Relaxed surfaces of Fe2Hf (P63/mmc)

Miller indices refer to the conventional cell with roughly a = 5.0 Å, c = 8.1 Å. A slab's termination, or an adsorbate's site, needn't be the most stable one. Unless it was free, the lattice is the bulk crystal's, which may come from another functional.

A (10-10) slab (24 Fe and 12 Hf atoms, net moment 48.2 μB), relaxed in r2SCAN:
36
Lattice="4.9832 0 0 0 8.1053 0 0 0 26.5265" pbc="T T F"
Hf 0 4.549 7.545
Fe 2.492 6.079 7.521
Hf 0 7.609 7.545
Fe 1.204 2.026 8.284
Fe 3.779 2.026 8.284
Fe 2.492 0.008 8.928
Fe 2.492 4.044 8.928
Fe 1.223 6.079 9.652
Fe 3.76 6.079 9.652
Hf 0 0.49 10.392
Fe 2.492 2.026 10.404
Hf 0 3.562 10.392
Hf 2.492 4.554 11.82
Fe 0 6.079 11.81
Hf 2.492 7.604 11.82
Fe 1.255 2.026 12.554
Fe 3.728 2.026 12.554
Fe 0 0 13.263
Fe 0 4.053 13.263
Fe 1.255 6.079 13.973
Fe 3.728 6.079 13.973
Hf 2.492 0.501 14.707
Fe 0 2.026 14.716
Hf 2.492 3.552 14.707
Hf 0 4.543 16.134
Fe 2.492 6.079 16.122
Hf 0 7.615 16.134
Fe 1.223 2.026 16.874
Fe 3.76 2.026 16.874
Fe 2.492 4.061 17.598
Fe 2.492 8.097 17.598
Fe 1.204 6.079 18.243
Fe 3.779 6.079 18.243
Hf 0 0.496 18.981
Fe 2.492 2.026 19.006
Hf 0 3.557 18.981

A (0001) slab (16 Fe and 8 Hf atoms, net moment 31.6 μB), relaxed in r2SCAN with the first 8 atoms held:
24
Lattice="4.9832 0 0 -2.4916 4.3155 0 0 0 29.682" pbc="T T F"
Fe 0 0 12.05
Hf 2.492 1.439 12.548
Fe 0 1.448 14.077
Fe -1.238 3.592 14.077
Fe 1.238 3.592 14.077
Hf 2.492 1.439 15.605
Fe 0 0 16.103
Hf 0 2.877 16.601
Hf 2.492 1.439 7.617
Fe 0 0 7.974
Hf 0 2.877 8.581
Fe 1.251 0.722 10.013
Fe 3.732 0.722 10.013
Fe 2.492 2.871 10.013
Hf 0 2.877 11.571
Fe 1.254 0.724 18.138
Fe 3.729 0.724 18.138
Fe 2.492 2.867 18.138
Hf 0 2.877 19.643
Fe 0 0 20.173
Hf 2.492 1.439 20.752
Fe 0 1.454 22.106
Fe -1.232 3.589 22.106
Fe 1.232 3.589 22.106

A (10-12) slab (32 Fe and 16 Hf atoms, net moment 62 μB), relaxed in r2SCAN:
48
Lattice="4.9832 0 0 0 11.8402 0 0 0 26.5579" pbc="T T F"
Hf 0 3.143 7.714
Fe 1.245 0.542 8.012
Fe 3.738 0.542 8.012
Hf 2.492 9.771 8.274
Fe 0 5.893 8.404
Fe 2.492 2.422 8.88
Fe 0 8.279 8.859
Fe 0 10.757 9.346
Hf 2.492 6.872 9.418
Fe 1.237 4.323 9.817
Fe 3.746 4.323 9.817
Hf 0 1.696 10.267
Hf 2.492 11.812 10.495
Fe 1.265 9.179 10.784
Fe 3.718 9.179 10.784
Hf 0 6.574 11.176
Fe 2.492 2.743 11.34
Fe 2.492 5.185 11.781
Fe 0 11.079 11.83
Fe 2.492 7.626 12.261
Hf 0 3.8 12.436
Fe 1.253 1.163 12.806
Fe 3.73 1.163 12.806
Hf 2.492 10.38 13.164
Hf 0 8.668 13.394
Fe 1.239 6.044 13.752
Fe 3.745 6.044 13.752
Hf 2.492 3.408 14.122
Fe 0 11.422 14.297
Fe 2.492 7.969 14.728
Fe 0 2.023 14.776
Fe 0 4.465 15.218
Hf 2.492 0.633 15.382
Fe 1.227 9.869 15.774
Fe 3.757 9.869 15.774
Hf 0 7.236 16.063
Hf 2.492 5.512 16.29
Fe 1.255 2.885 16.741
Fe 3.729 2.885 16.741
Hf 0 0.335 17.14
Fe 2.492 8.291 17.212
Fe 0 4.786 17.678
Fe 2.492 10.769 17.699
Fe 2.492 1.315 18.154
Hf 0 9.277 18.284
Fe 1.247 6.665 18.546
Fe 3.737 6.665 18.546
Hf 2.492 4.065 18.844

A (11-20) slab (40 Fe and 20 Hf atoms, net moment 78.8 μB), relaxed in r2SCAN with the first 24 atoms held:
60
Lattice="8.1053 0 0 0 8.6311 0 0 0 26.2201" pbc="T T F"
Fe 0 0 11.245
Fe 4.053 0 11.245
Fe 2.026 1.448 11.245
Hf 4.55 2.877 11.245
Hf 7.607 2.877 11.245
Hf 0.498 5.754 11.245
Hf 3.555 5.754 11.245
Fe 6.079 7.183 11.245
Fe 6.079 0.724 12.499
Fe 2.026 3.592 12.483
Fe 6.079 5.039 12.483
Fe 2.026 7.907 12.499
Hf 0.498 1.439 13.737
Hf 3.555 1.439 13.737
Fe 6.079 2.868 13.737
Fe 0 4.316 13.737
Fe 4.053 4.316 13.737
Fe 2.026 5.763 13.737
Hf 4.55 7.193 13.737
Hf 7.607 7.193 13.737
Fe 6.079 0.724 14.975
Fe 2.026 3.592 14.991
Fe 6.079 5.039 14.991
Fe 2.026 7.907 14.975
Fe 6.079 0.518 7.603
Fe 2.026 3.597 7.596
Fe 6.079 5.034 7.596
Fe 2.026 8.113 7.603
Hf 0.468 1.486 8.741
Hf 3.585 1.486 8.741
Hf 4.52 7.145 8.741
Hf 7.637 7.145 8.741
Fe 6.079 2.847 8.777
Fe 0 4.316 8.765
Fe 4.053 4.316 8.765
Fe 2.026 5.784 8.777
Fe 6.079 0.696 9.961
Fe 2.026 3.596 10.011
Fe 6.079 5.035 10.011
Fe 2.026 7.936 9.961
Fe 2.026 1.431 16.25
Hf 4.555 2.88 16.199
Hf 7.603 2.88 16.199
Hf 0.502 5.751 16.199
Hf 3.551 5.751 16.199
Fe 6.079 7.201 16.25
Fe 0 0 16.261
Fe 4.053 0 16.261
Fe 2.026 3.546 17.474
Fe 6.079 5.085 17.474
Fe 6.079 0.696 17.572
Fe 2.026 7.935 17.572
Hf 0.465 1.485 18.641
Hf 3.588 1.485 18.641
Fe 6.079 2.873 18.592
Fe 0 4.316 18.598
Fe 4.053 4.316 18.598
Fe 2.026 5.758 18.592
Hf 4.517 7.146 18.641
Hf 7.641 7.146 18.641

A (10-13) slab (40 Fe and 20 Hf atoms, net moment 78.3 μB), relaxed in r2SCAN with the first 19 atoms held:
60
Lattice="4.9832 0 0 2.4916 15.2745 0 0 0 26.2543" pbc="T T F"
Fe 3.729 13.305 11.123
Fe 6.237 13.305 11.123
Hf 2.492 0.667 11.276
Fe 4.983 4.453 11.884
Fe 2.492 7.959 12.08
Fe 4.983 11.465 12.276
Hf 2.492 15.251 12.884
Fe 1.254 2.612 13.037
Fe 3.729 2.612 13.037
Hf 2.492 5.256 13.185
Fe 4.983 13.767 13.225
Hf 4.983 7.004 13.265
Fe 3.745 9.648 13.413
Fe 6.221 9.648 13.413
Hf 2.492 12.284 13.566
Fe 2.492 0.795 14.174
Fe 4.983 4.301 14.37
Fe 2.492 7.807 14.566
Hf 4.983 11.593 15.174
Fe 2.492 15.211 7.615
Fe 2.492 3.512 7.807
Hf 4.983 7.319 8.353
Fe 2.492 5.746 8.64
Fe 3.749 9.898 8.575
Fe 6.218 9.898 8.575
Hf 2.492 12.566 8.663
Hf 4.983 14.39 8.708
Fe 1.264 1.689 8.884
Fe 3.719 1.689 8.884
Hf 4.983 4.285 8.965
Fe 2.492 8.084 9.59
Fe 4.983 11.656 9.722
Fe 2.492 15.118 9.997
Hf 2.492 3.636 10.609
Fe 1.23 6.27 10.719
Fe 3.754 6.27 10.719
Fe 4.983 2.157 10.945
Hf 4.983 8.923 10.912
Hf 2.492 10.666 10.996
Hf 4.983 1.605 15.449
Fe 3.735 14.233 15.355
Fe 6.232 14.233 15.355
Hf 2.492 3.347 15.541
Fe 2.492 10.129 15.522
Fe 1.261 5.996 15.731
Fe 3.722 5.996 15.731
Hf 4.983 8.622 15.825
Fe 2.492 12.443 16.544
Fe 2.492 0.618 16.727
Fe 4.983 4.18 16.857
Hf 2.492 7.991 17.471
Fe 3.772 10.58 17.554
Fe 6.194 10.58 17.554
Hf 4.983 13.157 17.705
Fe 4.983 6.523 17.801
Hf 2.492 15.009 17.763
Fe 1.256 2.37 17.873
Fe 3.728 2.37 17.873
Hf 2.492 4.947 18.1
Fe 4.983 8.782 18.624

A (11-22) slab (40 Fe and 20 Hf atoms, net moment 79.9 μB), relaxed in r2SCAN:
60
Lattice="8.6311 0 0 0 9.5146 0 0 0 25.6126" pbc="T T F"
Fe 1.423 5.178 7.661
Hf 7.128 1.736 8.349
Hf 5.811 6.502 8.352
Fe 4.333 2.125 8.6
Fe 7.943 4.517 8.604
Fe 3.572 4.585 8.609
Fe 0.02 6.87 8.645
Fe 0.71 9.319 8.579
Fe 5.039 9.295 8.627
Hf 1.445 2.62 8.847
Hf 2.85 7.328 8.835
Fe 5.761 3.878 9.613
Fe 7.175 8.624 9.609
Hf 2.863 0.424 10.443
Hf 1.441 5.188 10.469
Fe 8.624 0.844 10.647
Fe 3.58 3.204 10.685
Fe 7.897 3.216 10.663
Fe 4.316 5.604 10.672
Fe 0.732 7.971 10.703
Fe 5.039 7.975 10.656
Hf 5.747 1.266 10.97
Hf 7.193 6.02 10.967
Fe 1.438 2.567 11.73
Fe 2.875 7.326 11.739
Hf 5.746 3.877 12.542
Hf 7.197 8.627 12.547
Fe 3.588 1.919 12.807
Fe 7.902 1.907 12.796
Fe 0 4.295 12.806
Fe 0.729 6.682 12.816
Fe 5.043 6.671 12.805
Fe 4.316 9.052 12.806
Hf 2.885 4.713 13.071
Hf 1.434 9.477 13.066
Fe 5.756 1.264 13.873
Fe 7.193 6.023 13.882
Hf 1.438 2.569 14.645
Hf 2.884 7.324 14.642
Fe 7.899 0.619 14.91
Fe 4.315 2.985 14.941
Fe 0.734 5.374 14.95
Fe 5.051 5.386 14.928
Fe 3.592 0.615 14.957
Fe 0.007 7.746 14.965
Hf 7.19 3.402 15.144
Hf 5.768 8.166 15.17
Fe 2.87 4.712 16
Fe 1.456 9.48 16.004
Hf 5.781 1.261 16.778
Hf 7.186 5.969 16.765
Fe 8.611 1.719 16.967
Fe 5.059 4.005 17.004
Fe 0.688 4.073 17.008
Fe 4.298 6.465 17.012
Fe 3.592 8.809 16.986
Fe 7.921 8.785 17.034
Hf 2.82 2.088 17.261
Hf 1.503 6.854 17.263
Fe 7.208 3.411 17.952

A (20-21) slab (40 Fe and 20 Hf atoms, net moment 81.6 μB), relaxed in r2SCAN with the first 20 atoms held:
60
Lattice="4.9832 0 0 2.4916 16.7751 0 0 0 24.9501" pbc="T T F"
Fe 4.983 15.665 10.628
Fe 2.492 5.137 10.793
Hf 2.492 10.898 10.847
Fe 3.729 13.521 10.806
Fe 6.237 13.521 10.806
Hf 4.983 6.611 11.195
Fe 2.492 2.806 11.67
Hf 2.492 15.776 12.146
Fe 2.492 0.475 12.548
Fe 3.745 8.867 12.535
Fe 6.221 8.867 12.535
Hf 4.983 11.49 12.493
Fe 2.492 6.722 12.713
Hf 4.983 1.955 12.932
Fe 1.238 4.578 12.891
Fe 3.745 4.578 12.891
Fe 2.492 12.969 12.878
Hf 4.983 14.444 13.28
Fe 2.492 10.638 13.755
Hf 4.983 6.833 14.231
Fe 4.983 3.89 7.606
Hf 2.492 0.129 8.069
Fe 4.983 1.589 8.403
Fe 3.712 10.036 8.445
Fe 6.255 10.036 8.445
Hf 2.492 12.612 8.366
Fe 4.983 7.818 8.527
Fe 4.983 14.157 8.712
Hf 2.492 3.109 8.756
Fe 1.196 5.642 8.808
Fe 3.787 5.642 8.808
Hf 2.492 15.579 9.171
Fe 4.983 11.793 9.562
Hf 2.492 7.922 9.94
Fe 1.246 1.042 10.444
Fe 3.737 1.042 10.444
Hf 4.983 3.645 10.438
Fe 4.983 9.41 10.447
Hf 2.492 2.538 14.565
Fe 2.492 8.316 14.633
Fe 3.757 16.696 14.631
Fe 6.209 16.696 14.631
Fe 2.492 14.549 14.799
Fe 4.983 4.027 14.969
Hf 4.983 9.815 14.992
Fe 3.738 12.401 14.977
Fe 6.228 12.401 14.977
Hf 2.492 5.502 15.471
Fe 4.983 1.647 15.86
Hf 4.983 14.647 16.252
Fe 1.226 7.803 16.605
Fe 3.757 7.803 16.605
Hf 2.492 10.362 16.627
Fe 2.492 16.064 16.715
Fe 4.983 5.636 16.835
Fe 1.272 3.403 16.978
Fe 3.712 3.403 16.978
Fe 4.983 11.888 17.007
Hf 2.492 0.832 17.056
Hf 2.492 13.304 17.34

A (21-30) slab (56 Fe and 28 Hf atoms, net moment 110.8 μB), relaxed in r2SCAN:
84
Lattice="8.1053 0 0 0 13.1842 0 0 0 25.8742" pbc="T T F"
Fe 6.079 5.676 7.599
Hf 4.517 12.379 7.636
Hf 7.641 12.379 7.636
Fe 2.026 4.436 7.854
Fe 2.026 10.93 7.954
Fe 4.054 9.487 8.09
Fe 8.104 9.487 8.09
Fe 6.079 1.376 8.311
Fe 6.079 8.025 8.432
Hf 0.471 6.601 8.603
Hf 3.582 6.601 8.603
Fe 2.026 13.183 8.651
Hf 4.533 3.692 9.092
Hf 7.625 3.692 9.092
Fe 6.079 10.402 9.106
Fe 2.026 2.392 9.43
Fe 2.026 8.95 9.394
Fe 0.003 0.935 9.678
Fe 4.049 0.935 9.678
Fe 6.079 6.094 9.901
Fe 6.079 12.704 9.984
Fe 2.026 4.694 10.185
Hf 0.493 11.307 10.265
Hf 3.56 11.307 10.265
Fe 6.079 1.894 10.769
Hf 4.546 8.479 10.763
Hf 7.612 8.479 10.763
Fe 2.026 7.06 11.016
Fe 2.026 0.485 11.076
Fe 0.001 5.642 11.278
Fe 4.052 5.642 11.278
Fe 6.079 4.219 11.55
Fe 6.079 10.849 11.58
Hf 0.49 2.831 11.851
Hf 3.562 2.831 11.851
Fe 2.026 9.395 11.857
Hf 4.553 0.014 12.414
Hf 7.605 0.014 12.414
Fe 6.079 6.587 12.37
Fe 2.026 5.176 12.666
Fe 2.026 11.782 12.685
Fe 0 10.359 12.937
Fe 4.053 10.359 12.937
Fe 6.079 2.358 13.208
Fe 6.079 8.936 13.189
Fe 2.026 0.947 13.504
Hf 0.5 7.52 13.461
Hf 3.552 7.52 13.461
Hf 4.543 4.703 14.023
Hf 7.615 4.703 14.023
Fe 6.079 11.323 14.017
Fe 2.026 3.315 14.324
Fe 2.026 9.869 14.294
Fe 4.054 1.892 14.597
Fe 8.104 1.892 14.597
Fe 6.079 7.049 14.798
Fe 6.079 0.474 14.858
Fe 2.026 5.64 15.106
Hf 0.493 12.239 15.111
Hf 3.56 12.239 15.111
Hf 4.545 9.411 15.609
Hf 7.612 9.411 15.609
Fe 6.079 2.84 15.689
Fe 2.026 8.014 15.89
Fe 2.026 1.439 15.973
Fe 4.056 6.599 16.196
Fe 8.102 6.599 16.196
Fe 6.079 5.142 16.444
Fe 6.079 11.768 16.48
Hf 0.48 3.842 16.782
Hf 3.572 3.842 16.782
Fe 2.026 10.316 16.768
Fe 6.079 7.535 17.223
Hf 4.523 0.933 17.272
Hf 7.635 0.933 17.272
Fe 2.026 12.693 17.442
Fe 2.026 6.158 17.563
Fe 0.002 11.231 17.784
Fe 4.051 11.231 17.784
Fe 6.079 9.788 17.92
Fe 6.079 3.098 18.021
Hf 0.464 8.34 18.238
Hf 3.589 8.34 18.238
Fe 2.026 1.858 18.276
